Relaxed point defects in SrBaSi3Ge (Pnma)

Each is one defect in a periodic cell, named by the atoms that it adds and removes. Nearby atoms may have rearranged, and its site needn't be the most stable one. Unless it was free, the lattice is the bulk crystal's, which may come from another functional.

Si in place of one Sr atom (Ba8Ge8Si25Sr7, charge +2), relaxed in r2SCAN:
48
Lattice="8.77 -6.6631 0 8.77 6.6631 0 0 0 11.3987" pbc="T T T"
Ge 6.901 -1.622 0.488
Ge 6.929 4.943 0.495
Ba 7.099 -4.991 0.872
Si 12.503 1.638 1.05
Ba 7.259 1.651 1.063
Si 3.545 1.708 1.359
Si 10.564 2.885 1.649
Si 10.506 0.494 1.664
Si 10.378 -3.707 1.89
Si 1.562 0.489 1.944
Sr 4.244 -1.575 2.253
Sr 13.037 -1.641 2.305
Sr 8.602 4.804 3.254
Sr 8.714 -1.47 3.49
Si 8.787 -5.225 3.858
Si 15.281 0.425 4.103
Si 6.224 0.494 4.129
Si 6.187 2.872 4.13
Si 6.833 -3.913 4.267
Ba 11.762 1.712 4.603
Si 8.161 1.737 4.843
Ba 3.174 1.833 4.818
Ge 2.681 -1.606 5.187
Ge 11.452 -1.529 5.239
Si 8.832 -6.306 6.003
Ge 6.147 1.677 6.298
Si 9.279 4.594 6.32
Ge 15.483 1.524 6.395
Si 9.435 -1.505 6.693
Ba 5.961 -1.672 6.798
Ba 14.487 -1.682 6.832
Si 2.135 -0.271 7.203
Si 11.336 -2.71 7.406
Si 11.411 -0.306 7.364
Si 11.256 4.047 7.448
Sr 8.831 1.629 8.068
Sr 13.269 1.677 9.165
Sr 4.282 1.707 9.298
Si 6.823 -2.797 9.745
Si 15.611 -0.53 9.747
Si 6.877 -0.407 9.757
Si 6.899 3.746 9.755
Ba 10.046 -1.702 10.308
Si 4.871 -1.538 10.408
Ba 10.017 5.103 10.426
Si 13.671 -1.778 10.454
Ge 10.533 1.688 10.925
Ge 10.292 -4.968 11.209

Si in place of one Sr atom (Ba8Ge8Si25Sr7, charge +4), loosely relaxed in r2SCAN:
48
Lattice="8.77 -6.6631 0 8.77 6.6631 0 0 0 11.3987" pbc="T T T"
Ge 6.815 -1.63 0.446
Ge 6.959 4.951 0.476
Ba 7.111 -5.024 0.908
Si 12.508 1.629 1.068
Ba 7.248 1.68 1.084
Si 3.559 1.667 1.335
Si 10.548 0.412 1.665
Si 10.528 2.799 1.709
Si 10.324 -3.813 1.945
Si 1.651 0.387 1.903
Sr 13.046 -1.757 2.214
Sr 4.248 -1.705 2.293
Sr 8.603 -1.475 3.268
Sr 8.788 4.808 3.56
Si 8.832 -4.787 3.874
Si 6.249 0.483 4.132
Si 6.273 2.86 4.147
Si 6.554 -3.789 4.15
Si 15.655 0.555 4.307
Ba 11.883 1.572 4.579
Ba 3.246 1.581 4.736
Si 8.209 1.631 4.885
Ge 11.465 -1.718 5.161
Ge 2.84 -1.773 5.4
Si 8.88 -3.727 6.02
Si 9.322 -1.301 6.344
Ge 6.16 1.671 6.308
Ge 6.773 -4.888 6.45
Ba 14.684 -1.662 6.805
Ba 5.909 -1.634 6.816
Si 9.352 4.635 6.979
Si 10.974 -3.067 7.177
Si 2.242 -0.431 7.275
Si 11.311 -0.716 7.426
Si 11.384 3.551 7.361
Sr 8.817 1.585 8.112
Sr 13.283 1.587 9.189
Sr 4.291 1.704 9.291
Si 6.81 -2.827 9.734
Si 15.701 -0.523 9.736
Si 6.848 -0.412 9.743
Si 6.946 3.727 9.753
Si 4.815 -1.556 10.267
Ba 10.034 -1.779 10.387
Si 13.717 -1.761 10.352
Ba 10.057 5.01 10.463
Ge 10.53 1.629 10.953
Ge 10.291 -5.03 11.212

Si in place of one Sr atom (Ba8Ge8Si25Sr7, charge -2), relaxed in r2SCAN:
48
Lattice="8.77 -6.6631 0 8.77 6.6631 0 0 0 11.3987" pbc="T T T"
Ge 6.97 -1.631 0.518
Ge 6.971 4.968 0.515
Si 3.732 1.667 0.996
Ba 7.306 1.666 1.039
Si 12.533 1.659 1.021
Ba 7.362 -5.002 1.067
Si 10.543 0.469 1.637
Si 10.548 2.865 1.634
Si 10.548 -3.803 1.686
Si 1.778 0.48 1.69
Sr 13.033 -1.676 2.298
Sr 4.259 -1.645 2.295
Sr 8.689 -1.647 3.421
Sr 8.688 4.987 3.418
Si 6.201 0.472 4.055
Si 6.205 2.86 4.059
Si 6.394 -3.821 4.289
Si 15.114 0.47 4.285
Si 8.438 -5.051 4.622
Ba 3.034 1.664 4.58
Ba 11.798 1.668 4.601
Si 8.163 1.661 4.751
Ge 2.641 -1.711 5.207
Ge 11.408 -1.609 5.209
Ge 6.144 1.663 6.206
Ge 6.698 -5.014 6.496
Si 9.353 -1.403 6.606
Si 9.357 4.749 6.602
Ba 14.478 -1.693 6.841
Ba 5.729 -1.635 6.834
Si 9.445 -5.008 7.109
Si 10.971 -3.061 7.229
Si 2.222 -0.275 7.24
Si 11.357 -0.397 7.38
Si 11.357 3.74 7.384
Sr 8.87 1.671 7.984
Sr 4.361 1.667 9.134
Sr 13.252 1.663 9.117
Si 6.87 -2.867 9.787
Si 6.94 -0.47 9.756
Si 15.655 -0.465 9.776
Si 6.934 3.8 9.758
Ba 10.115 -1.77 10.253
Ba 10.113 5.111 10.265
Si 13.719 -1.723 10.46
Si 4.946 -1.585 10.463
Ge 10.48 -4.996 10.927
Ge 10.554 1.666 10.896

Si in place of one Sr atom (Ba8Ge8Si25Sr7, charge +3, atomic moments summing to 0.4 μB), loosely relaxed in r2SCAN:
48
Lattice="8.77 -6.6631 0 8.77 6.6631 0 0 0 11.3987" pbc="T T T"
Ge 6.883 -1.617 0.497
Ge 6.98 4.957 0.499
Ba 7.161 -5.013 0.907
Si 12.536 1.647 1.088
Ba 7.312 1.674 1.099
Si 3.583 1.657 1.345
Si 10.566 0.451 1.687
Si 10.556 2.847 1.675
Si 10.367 -3.794 1.936
Si 1.648 0.4 1.896
Sr 4.262 -1.681 2.301
Sr 13.085 -1.717 2.284
Sr 8.656 -1.502 3.319
Sr 8.756 4.827 3.457
Si 8.848 -4.847 3.89
Si 6.31 0.448 4.147
Si 6.617 -3.83 4.163
Si 6.323 2.825 4.16
Si 15.619 0.501 4.279
Ba 11.811 1.661 4.614
Ba 3.313 1.6 4.7
Si 8.257 1.641 4.932
Ge 11.459 -1.696 5.193
Ge 2.644 -1.656 5.333
Si 9.116 -4.1 6.199
Ge 6.19 1.639 6.323
Ge 6.788 -4.934 6.433
Si 9.313 -1.483 6.421
Si 9.251 4.373 6.694
Ba 5.851 -1.671 6.82
Ba 14.638 -1.685 6.806
Si 1.334 -0.134 6.803
Si 11.123 -3.079 7.238
Si 11.258 -0.653 7.425
Si 11.4 3.748 7.395
Sr 8.846 1.559 8.145
Sr 13.269 1.641 9.167
Sr 4.377 1.737 9.371
Si 15.663 -0.52 9.747
Si 6.841 -2.814 9.758
Si 6.899 -0.426 9.769
Si 6.947 3.755 9.759
Ba 10.064 5.042 10.331
Ba 10.059 -1.764 10.409
Si 13.715 -1.759 10.439
Si 4.875 -1.55 10.387
Ge 10.576 1.641 10.953
Ge 10.333 -5.018 11.205

Si in place of one Sr atom (Ba8Ge8Si25Sr7, charge -1, atomic moments summing to 0.4 μB), relaxed in r2SCAN:
48
Lattice="8.77 -6.6631 0 8.77 6.6631 0 0 0 11.3987" pbc="T T T"
Ge 6.97 -1.633 0.519
Ge 6.972 4.97 0.516
Ba 7.336 -4.998 1.034
Si 3.719 1.666 1.037
Ba 7.304 1.665 1.049
Si 12.539 1.657 1.034
Si 10.548 0.469 1.647
Si 10.555 2.864 1.644
Si 10.527 -3.798 1.692
Si 1.756 0.474 1.694
Sr 13.032 -1.684 2.286
Sr 4.26 -1.642 2.284
Sr 8.68 -1.626 3.423
Sr 8.681 4.958 3.421
Si 6.208 0.471 4.065
Si 6.209 2.861 4.068
Si 6.39 -3.81 4.29
Si 15.138 0.466 4.282
Si 8.429 -5.024 4.523
Ba 3.095 1.663 4.566
Ba 11.774 1.663 4.597
Si 8.164 1.663 4.766
Ge 2.617 -1.697 5.225
Ge 11.388 -1.631 5.226
Ge 6.144 1.664 6.217
Ge 6.729 -5.014 6.482
Si 9.338 -1.382 6.616
Si 9.338 4.728 6.614
Ba 14.484 -1.702 6.85
Ba 5.728 -1.628 6.846
Si 9.43 -5.009 6.867
Si 10.971 -3.029 7.255
Si 2.216 -0.304 7.261
Si 11.36 -0.401 7.384
Si 11.356 3.74 7.386
Sr 8.859 1.668 8.002
Sr 13.272 1.666 9.138
Sr 4.369 1.666 9.161
Si 6.885 -2.854 9.78
Si 6.947 -0.461 9.764
Si 15.666 -0.477 9.772
Si 6.942 3.792 9.765
Ba 10.122 -1.74 10.292
Ba 10.122 5.081 10.297
Si 13.723 -1.728 10.455
Si 4.95 -1.584 10.457
Ge 10.47 -4.995 10.943
Ge 10.564 1.665 10.909

One Sr vacancy (Ba16Ge16Si48Sr15, charge -2), relaxed in r2SCAN:
95
Lattice="-8.77 0 11.3987 -8.77 0 -11.3987 -8.77 -13.3262 0" pbc="T T T"
Si -15.738 -10.468 -9.736
Sr -13.275 -8.31 -9.134
Sr -8.867 -1.649 -7.935
Si -20.151 -12.85 -7.367
Si -11.373 -6.19 -7.355
Si -11.366 -3.794 -7.366
Ba -14.558 -4.969 -6.785
Si -18.164 -11.667 -6.662
Ba -14.669 -11.657 -6.674
Si -9.401 -4.996 -6.694
Ge -14.866 -8.272 -6.202
Ge -6.092 -1.727 -6.208
Ge -20.094 -11.663 -5.184
Ge -11.414 -4.983 -5.215
Si -16.876 -8.28 -4.721
Si -8.102 -1.707 -4.727
Ba -11.77 -8.326 -4.638
Ba -11.712 -1.631 -4.63
Si -14.902 -7.059 -4.07
Si -6.129 -2.934 -4.073
Si -6.162 -0.529 -4.056
Si -14.939 -9.465 -4.048
Si -14.933 -2.853 -4.027
Sr -17.442 -5.007 -3.461
Sr -8.672 -4.984 -3.464
Sr -21.803 -11.663 -2.269
Sr -13.127 -11.661 -2.255
Sr -13.067 -5.002 -2.246
Si -10.571 -9.533 -1.663
Si -10.565 -7.138 -1.671
Si -1.801 -0.463 -1.664
Si -19.414 -9.518 -1.635
Si -19.358 -7.119 -1.645
Si -10.585 -2.876 -1.647
Si -10.639 -0.477 -1.637
Ba -7.446 -1.58 -1.154
Ba -16.22 -8.406 -1.149
Ba -7.374 -8.314 -1.059
Ba -16.145 -1.672 -1.059
Si -12.536 -8.33 -0.986
Si -3.765 -1.668 -0.988
Si -21.343 -8.257 -0.943
Si -12.57 -1.74 -0.946
Ge -24.564 -11.662 -0.494
Ge -15.81 -11.661 -0.461
Ge -15.811 -5.042 -0.498
Ge -7.045 -4.953 -0.501
Ge -19.323 -8.301 0.51
Ge -10.514 -8.329 0.483
Ge -10.549 -1.693 0.508
Ge -1.743 -1.665 0.482
Si -22.546 -11.66 0.971
Ba -18.938 -11.664 1.042
Si -13.786 -11.658 1.021
Si -13.808 -5.03 0.986
Si -5.04 -4.96 0.983
Ba -10.171 -11.666 1.099
Ba -18.962 -5.005 1.064
Ba -10.192 -4.998 1.064
Si -15.778 -6.232 1.65
Si -7.004 -6.162 1.649
Si -7.01 -3.762 1.647
Si -24.509 -12.854 1.664
Si -15.747 -12.855 1.697
Si -15.749 -10.467 1.696
Si -15.773 -3.832 1.651
Sr -13.252 -8.362 2.247
Sr -4.483 -1.634 2.244
Sr -13.272 -1.682 2.263
Sr -17.648 -8.343 3.458
Sr -8.866 -8.35 3.464
Sr -8.878 -1.654 3.455
Si -20.172 -12.854 4.031
Si -20.173 -10.467 4.031
Si -11.378 -10.474 4.032
Si -11.366 -6.203 4.034
Si -11.369 -3.807 4.043
Ba -14.557 -5.023 4.614
Si -18.198 -11.661 4.708
Ba -14.501 -11.658 4.652
Si -9.399 -5.008 4.705
Ge -14.888 -8.338 5.225
Ge -6.119 -1.66 5.222
Ge -20.212 -11.659 6.184
Ge -11.411 -5.012 6.185
Si -16.907 -8.32 6.689
Si -8.138 -1.668 6.687
Ba -11.711 -8.372 6.771
Ba -11.768 -1.674 6.761
Si -14.948 -9.533 7.372
Si -14.931 -7.141 7.374
Si -6.177 -0.461 7.368
Sr -17.461 -11.66 7.943
Sr -13.068 -4.994 9.154
Si -10.564 -2.858 9.728
